Relaxed structures from a DFT study of Zr (P63/mmc)

They can include metastable forms and reference structures, such as a clean host or a free molecule. Learned potentials proposed many of the starting structures, and made any amorphous part.

A crystal (Zr2), relaxed in rev-vdW-DF2:
{"group": "P6_3/mmc", "cell": {"a": 3.207, "c": 5.144}, "sites": [["Zr", "2c", "1/3", "2/3", 0.25]]}

A crystal (Zr2), relaxed in r2SCAN+rVV10:
{"group": "P6_3/mmc", "cell": {"a": 3.235, "c": 5.134}, "sites": [["Zr", "2c", "1/3", "2/3", 0.25]]}

A crystal (Zr2), relaxed in optB88-vdW:
{"group": "P6_3/mmc", "cell": {"a": 3.216, "c": 5.159}, "sites": [["Zr", "2c", "1/3", "2/3", 0.25]]}

A crystal (Zr2), relaxed in RPBE:
{"group": "P6_3/mmc", "cell": {"a": 3.261, "c": 5.204}, "sites": [["Zr", "2c", "1/3", "2/3", 0.25]]}
